Relaxed crystal structures

Sr2Ir2O7 (Fd-3m), relaxed in r2SCAN:
{"group": "Fd-3m", "origin": 2, "cell": {"a": 10.43}, "sites": [["Sr", "16c", 0, 0, 0], ["Ir", "16d", 0.5, 0.5, 0.5], ["O", "8a", 0.125, 0.125, 0.125], ["O", "48f", 0.4328, 0.125, 0.125]]}

Nd2Ru2O7 (Fd-3m), relaxed in r2SCAN:
{"group": "Fd-3m", "origin": 2, "cell": {"a": 10.378}, "sites": [["Nd", "16c", 0, 0, 0], ["Ru", "16d", 0.5, 0.5, 0.5], ["O", "8a", 0.125, 0.125, 0.125], ["O", "48f", 0.4193, 0.125, 0.125]]}
